Relaxed surfaces of SiCu2Te2Se (Cc)

Miller indices refer to the conventional cell with roughly a = 7.0 Å, b = 12.2 Å, c = 7.0 Å, beta = 109.3°. A slab's termination, or an adsorbate's site, needn't be the most stable one. Unless it was free, the lattice is the bulk crystal's, which may come from another functional.

A (001) slab (8 Cu, 4 Se, 4 Si and 8 Te atoms), relaxed in r2SCAN+rVV10 with the first 12 atoms held:
24
Lattice="7.0283 0 0 3.5142 6.1329 0 0 0 25.0647" pbc="T T F"
Cu 4.864 5.089 10.439
Si 4.821 0.962 10.474
Cu 8.274 3.268 10.478
Te 7.215 1.069 11.201
Te 3.647 3.019 11.264
Se 7.137 5.202 11.318
Cu 7.248 1.044 13.747
Cu 3.63 2.865 13.786
Si 7.205 5.171 13.782
Te 9.599 5.063 14.509
Se 2.493 0.931 14.626
Te 6.031 3.114 14.573
Si 9.368 5.275 6.796
Cu 2.492 1.059 7.709
Cu 5.862 2.941 7.778
Te 4.704 5.112 7.832
Te 8.313 3.2 7.914
Se 4.785 0.905 8.124
Si 2.525 0.856 17.092
Cu 6.029 3.143 17.138
Cu 9.672 5.056 17.084
Se 4.92 5.149 17.822
Te 4.891 0.988 17.922
Te 8.466 2.954 17.93

A (010) slab (8 Cu, 4 Se, 4 Si and 8 Te atoms), relaxed in r2SCAN+rVV10:
24
Lattice="7.0283 0 0 2.2601 6.617 0 0 0 24.6631" pbc="T T F"
Se 3.292 2.367 6.896
Te 8.196 5.959 7.027
Si 3.888 0.448 7.914
Cu 1.51 3.609 7.909
Cu 4.516 2.767 8.893
Te 4.698 5.471 9.188
Cu 2.301 6.244 9.324
Te 6.983 2.223 9.358
Te 3.489 2.425 11.263
Se 8.08 5.572 11.321
Cu 5.797 6.476 11.268
Si 1.072 3.108 11.419
Si 2.202 6.417 13.244
Se 6.95 2.264 13.342
Cu 4.667 3.168 13.396
Te 4.619 5.734 13.4
Cu 1.171 2.935 15.339
Te 8.113 5.531 15.305
Te 3.568 2.163 15.475
Cu 5.646 6.076 15.77
Si 5.018 3.757 16.749
Cu 0.38 0.3 16.754
Te 7.066 2.65 17.636
Se 4.423 5.676 17.767

A (001) slab (16 Cu, 8 Se, 8 Si and 16 Te atoms), relaxed in r2SCAN+rVV10 with the first 12 atoms held:
48
Lattice="7.0684 0 0 0.0799 12.1963 0 0 0 27.5331" pbc="T T F"
Cu 3.339 4.408 13.747
Cu 6.913 10.506 13.747
Cu 3.455 0.544 13.786
Si 6.806 2.393 13.782
Cu 7.029 6.642 13.786
Si 3.311 8.492 13.782
Te 1.021 0.37 14.509
Te 4.595 6.468 14.509
Se 4.567 2.492 14.626
Te 0.938 4.434 14.573
Se 1.073 8.59 14.626
Te 4.512 10.533 14.573
Te 1.828 11.877 7.346
Te 5.555 9.303 7.636
Te 1.803 2.466 7.732
Te 5.677 4.964 7.772
Cu 4.091 11.296 8.165
Se 5.484 1.024 8.276
Se 2.318 7.082 8.378
Si 4.617 7.152 8.36
Cu 4.138 3.047 8.585
Cu 1.943 11.268 9.77
Cu 5.575 8.554 10.098
Cu 1.992 2.503 10.236
Cu 5.681 4.421 10.295
Si 5.612 0.54 10.451
Si 2.179 6.668 10.608
Te 6.922 10.577 11.115
Te 3.278 4.469 11.228
Te 3.256 0.515 11.311
Te 6.809 6.581 11.262
Se 6.781 2.464 11.366
Se 3.215 8.615 11.438
Si 4.563 2.317 16.992
Cu 4.733 6.637 17.022
Cu 1.019 0.466 17.116
Si 1.235 8.719 17.061
Cu 4.406 10.246 17.102
Cu 0.888 4.432 17.175
Se 5.526 4.376 17.59
Te 5.621 0.226 17.88
Te 2.311 6.606 17.871
Se 2.188 10.588 17.859
Te 2.293 2.488 18.145
Te 6.02 8.481 18.163
Cu 7 1.908 19.122
Cu 0.092 6.294 19.097
Si 6.865 4.118 19.516

A (110) slab (8 Cu, 4 Se, 4 Si and 8 Te atoms), relaxed in r2SCAN+rVV10 with the first 8 atoms held:
24
Lattice="6.9924 0 0 -1.1358 6.9765 0 0 0 25.2146" pbc="T T F"
Cu 1.348 0.668 10.846
Te 1.239 5.345 11.218
Cu 3.638 5.73 11.981
Te 4.735 3.465 12.238
Cu 0.142 3.894 12.977
Te 1.317 1.653 13.186
Cu 3.709 1.899 13.961
Se 3.735 6.792 14.176
Te 2.167 5.255 7.011
Se 5.908 3.606 8.298
Cu 4.304 5.422 8.382
Cu 1.221 6.637 8.866
Si 1.166 4.129 9.004
Se 2.542 2.064 9.187
Si 4.775 2.4 9.991
Te 5.925 0.164 10.135
Si 0.14 0.275 14.942
Se 0.333 5.263 14.947
Si 2.584 5.572 15.929
Cu 6.256 3.507 15.999
Te 3.771 3.36 16.084
Te 0.013 1.406 17.123
Cu 2.506 1.473 17.062
Te 2.49 6.506 18.126

A (021) slab (12 Cu, 6 Se, 6 Si and 12 Te atoms), relaxed in r2SCAN+rVV10 with the first 12 atoms held:
36
Lattice="7.0283 0 0 -1.2541 9.0221 0 0 0 27.1097" pbc="T T F"
Cu 2.376 3.596 11.628
Se 5.883 6.995 11.664
Te 4.777 3.189 12.346
Si 0.053 8.901 12.479
Te 2.447 8.441 13.052
Si 5.951 5.166 13.317
Te 1.317 4.56 13.732
Cu 4.76 1.444 14.173
Te 0.133 0.697 14.525
Cu 2.48 6.556 14.764
Se 4.753 5.834 15.279
Cu 1.35 2.71 15.482
Te -0.059 8.033 7.602
Se 1.906 2.744 7.651
Te 5.416 4.645 8.039
Cu 4.76 7.301 8.704
Si 2.234 0.836 8.875
Te 4.738 0.494 9.013
Si 3.238 3.92 9.067
Cu -0.249 6.26 9.511
Cu 5.183 2.854 9.881
Te 2.104 5.763 10.192
Se 1.123 1.553 10.862
Cu 3.625 7.731 10.896
Se 3.666 2.22 16.11
Cu 5.748 7.817 16.294
Te 1.236 7.47 16.795
Si 4.836 4.056 17.113
Te 0.239 3.659 17.563
Cu 4.357 6.36 17.843
Si 3.595 0.484 17.864
Cu 1.918 5.495 18.09
Te 4.665 8.754 18.479
Cu 0.657 1.451 18.551
Te 3.807 4.459 19.342
Se 2.592 1.073 19.727

A (111) slab (12 Cu, 6 Se, 6 Si and 12 Te atoms), relaxed in r2SCAN+rVV10 with the first 14 atoms held:
36
Lattice="7.0684 0 0 -2.4505 10.4276 0 0 0 25.7779" pbc="T T F"
Te 5.077 2.546 10.908
Se 0.159 7.686 11
Cu 3.821 4.621 11.627
Si -0.888 9.753 11.604
Te 1.42 4.077 12.248
Te 3.812 9.254 12.218
Cu 5.071 0.962 12.903
Si 0.219 6.156 12.932
Te 2.659 0.51 13.518
Se 5.049 5.545 13.522
Cu 3.937 7.583 14.109
Cu 1.278 2.524 14.236
Te 1.503 7.259 14.778
Se 6.104 1.972 14.869
Se 3.315 2.857 7.407
Te -0.104 4.643 7.776
Te 2.334 9.783 8.023
Si 2.141 4.332 8.719
Si 3.788 1.361 9.062
Cu -0.999 6.184 9.53
Te 3.548 6.222 9.604
Cu 4.277 9.765 9.649
Se 1.531 0.871 9.834
Cu 0.349 3.384 10.002
Cu 2.334 8.368 10.215
Si 4.997 4.009 15.534
Cu 0.354 9.437 15.56
Te -2.074 8.858 16.134
Te 2.659 3.374 16.233
Cu 1.104 5.304 16.261
Cu 4.375 6.404 16.253
Si 6.082 0.458 16.829
Cu 2.387 1.174 17.463
Te -1.03 4.997 17.532
Se 1.628 10.044 17.476
Te 0.249 1.519 18.655

A (101) slab (24 Cu, 12 Se, 12 Si and 24 Te atoms), relaxed in r2SCAN+rVV10 with the first 24 atoms held:
72
Lattice="11.4044 0 0 0 12.2658 0 0 0 24.5128" pbc="T T F"
Te 9.964 3.019 11.229
Te 4.262 3.114 11.229
Te 9.883 7.202 11.208
Cu 2.899 8.998 11.234
Cu 8.601 9.401 11.234
Te 4.181 11.196 11.208
Cu 2.792 1.044 11.262
Si 8.549 0.962 11.266
Cu 8.494 5.089 11.262
Si 2.847 5.171 11.266
Se 4.312 7.064 11.258
Se 10.014 11.334 11.258
Te 7.021 1.069 13.247
Te 1.319 5.063 13.247
Se 1.45 0.931 13.297
Cu 0.037 2.865 13.273
Cu 5.739 3.268 13.273
Se 7.152 5.202 13.297
Si 5.687 7.095 13.305
Cu 11.334 7.177 13.301
Te 1.4 9.247 13.268
Te 7.102 9.152 13.268
Cu 5.632 11.222 13.301
Si 11.389 11.304 13.305
Te 9.952 2.873 6.688
Te 4.249 3.262 6.688
Te 4.425 7.382 6.652
Te 10.128 11.018 6.653
Se 10.186 6.84 7.412
Se 4.484 11.561 7.414
Cu 9.137 9.022 7.729
Cu 3.436 9.379 7.729
Cu 9.129 0.703 7.803
Cu 3.425 5.432 7.802
Si 3.611 1.403 8.166
Si 9.313 4.733 8.165
Cu 5.434 2.832 8.951
Cu 11.136 3.302 8.951
Cu 5.328 7.125 8.986
Cu 11.031 11.275 8.986
Te 1.296 1.17 9.144
Te 6.998 4.964 9.143
Te 7.08 9.091 9.192
Te 1.378 9.309 9.192
Se 7.236 0.913 9.279
Se 1.533 5.221 9.279
Si 0.102 7.173 9.292
Si 5.804 11.227 9.293
Si 2.835 1.041 15.339
Te 9.806 2.893 15.263
Te 4.103 3.241 15.262
Si 8.538 5.093 15.338
Se 10.01 6.981 15.301
Te 4.17 7.302 15.299
Te 9.873 11.097 15.3
Se 4.306 11.419 15.3
Cu 8.443 8.896 15.448
Cu 2.74 9.504 15.448
Cu 8.161 0.846 15.542
Cu 2.458 5.287 15.542
Si 0.721 6.692 16.452
Cu 6.418 7.528 16.462
Cu 0.716 10.871 16.465
Si 6.422 11.707 16.452
Cu 0.375 3.015 16.74
Cu 6.077 3.118 16.738
Te 1.522 0.846 17.398
Te 7.223 5.287 17.397
Te 1.474 8.774 17.591
Te 7.175 9.625 17.59
Se 7.006 1.216 17.675
Se 1.303 4.918 17.677

A (22-1) slab (16 Cu, 8 Se, 8 Si and 16 Te atoms), relaxed in r2SCAN+rVV10 with the first 17 atoms held:
48
Lattice="7.0684 0 0 -1.247 13.4118 0 0 0 25.8497" pbc="T T F"
Cu 4.463 0.309 10.991
Te 0.815 12.911 11.151
Cu 0.673 10.412 11.5
Se 5.498 9.587 11.661
Si 5.559 7.149 12.018
Se 3.32 6.332 12.251
Si 3.328 3.888 12.578
Te 0.959 3.107 12.702
Te 4.471 13.303 13.147
Cu 1.084 0.633 13.202
Cu 4.466 10.784 13.52
Te 2.054 10.025 13.602
Cu 2.092 7.51 14
Te -0.309 6.7 14.16
Cu 6.617 4.201 14.508
Se 4.375 3.376 14.669
Si 4.435 0.937 15.026
Te 0.809 12.553 6.965
Te 5.465 9.104 7.563
Te 3.119 5.387 7.864
Cu 0.582 10.241 8.039
Cu 2.653 11.475 8.329
Se 0.486 2.292 8.483
Cu 4.967 6.819 8.569
Si 0.956 0.128 8.964
Cu 2.382 3.449 9.266
Se 4.533 12.488 9.394
Si 4.442 10.134 9.564
Te 2.088 9.173 9.748
Cu 2.413 6.572 9.96
Te -0.199 6.12 10.107
Cu -0.123 3.561 10.446
Te 4.461 2.837 10.594
Se 2.165 0.138 15.251
Si 0.969 11.087 15.609
Te 5.674 10.222 15.722
Te 3.355 7.186 16.134
Cu 0.53 1.504 16.347
Cu 5.879 7.654 16.388
Te 1.015 3.971 16.647
Cu 3.48 4.68 16.615
Cu 4.023 11.646 16.907
Te 5.417 0.716 17.28
Se 1.994 10.667 17.624
Si 6.409 5.549 17.679
Si 2.427 8.295 18.261
Se 0.068 7.591 18.42
Te 4.615 4.495 18.883
